Relaxed crystal structures

LuCo2PH (Cmcm), relaxed in r2SCAN:
{"group": "Cmcm", "cell": {"a": 3.529, "b": 9.769, "c": 6.515}, "sites": [["Lu", "4c", 0, 0.4439, 0.25], ["Co", "8f", 0, 0.1649, 0.0575], ["P", "4c", 0, 0.7252, 0.25], ["H", "4a", 0, 0, 0]]}

LuRe2CP (Cmcm), relaxed in r2SCAN:
{"group": "Cmcm", "cell": {"a": 3.839, "b": 10.959, "c": 7.014}, "sites": [["Lu", "4c", 0, 0.459, 0.25], ["Re", "8f", 0, 0.1714, 0.0593], ["P", "4c", 0, 0.734, 0.25], ["C", "4a", 0, 0, 0]]}

LuFe2CP (Cmcm), relaxed in r2SCAN:
{"group": "Cmcm", "cell": {"a": 3.622, "b": 10.308, "c": 6.575}, "sites": [["Lu", "4c", 0, 0.457, 0.25], ["Fe", "8f", 0, 0.1682, 0.0585], ["P", "4c", 0, 0.7344, 0.25], ["C", "4a", 0, 0, 0]]}

VW2CP (Cmcm), relaxed in r2SCAN:
{"group": "Cmcm", "cell": {"a": 3.172, "b": 10.27, "c": 7.561}, "sites": [["V", "4c", 0, 0.9365, 0.25], ["W", "8f", 0, 0.632, 0.0587], ["P", "4c", 0, 0.2633, 0.25], ["C", "4a", 0, 0, 0]]}

Ta3CP (Cmcm), relaxed in r2SCAN:
{"group": "Cmcm", "cell": {"a": 3.313, "b": 10.447, "c": 8.019}, "sites": [["Ta", "4c", 0, 0.9324, 0.25], ["Ta", "8f", 0, 0.6364, 0.06], ["P", "4c", 0, 0.2562, 0.25], ["C", "4a", 0, 0, 0]]}

Ta2WCP (Cmcm), relaxed in r2SCAN:
{"group": "Cmcm", "cell": {"a": 3.249, "b": 10.664, "c": 7.813}, "sites": [["W", "4c", 0, 0.9287, 0.25], ["Ta", "8f", 0, 0.6348, 0.059], ["P", "4c", 0, 0.2595, 0.25], ["C", "4a", 0, 0, 0]]}

TaV2PN (Cmcm), relaxed in r2SCAN:
{"group": "Cmcm", "cell": {"a": 3.177, "b": 9.692, "c": 7.726}, "sites": [["Ta", "4c", 0, 0.9337, 0.25], ["V", "8f", 0, 0.6394, 0.0493], ["P", "4c", 0, 0.2384, 0.25], ["N", "4a", 0, 0, 0]]}

TaCo2PH (Cmcm), relaxed in r2SCAN:
{"group": "Cmcm", "cell": {"a": 3.462, "b": 9.255, "c": 6.307}, "sites": [["Ta", "4c", 0, 0.4499, 0.25], ["Co", "8f", 0, 0.1627, 0.0558], ["P", "4c", 0, 0.7291, 0.25], ["H", "4a", 0, 0, 0]]}

Ta2NbPN (Cmcm), relaxed in r2SCAN:
{"group": "Cmcm", "cell": {"a": 3.29, "b": 10.446, "c": 7.945}, "sites": [["Nb", "4c", 0, 0.9246, 0.25], ["Ta", "8f", 0, 0.6387, 0.0554], ["P", "4c", 0, 0.2474, 0.25], ["N", "4a", 0, 0, 0]]}

HfCo2PH (Cmcm), relaxed in r2SCAN:
{"group": "Cmcm", "cell": {"a": 3.544, "b": 9.404, "c": 6.369}, "sites": [["Hf", "4c", 0, 0.4386, 0.25], ["Co", "8f", 0, 0.1626, 0.0544], ["P", "4c", 0, 0.7211, 0.25], ["H", "4a", 0, 0, 0]]}
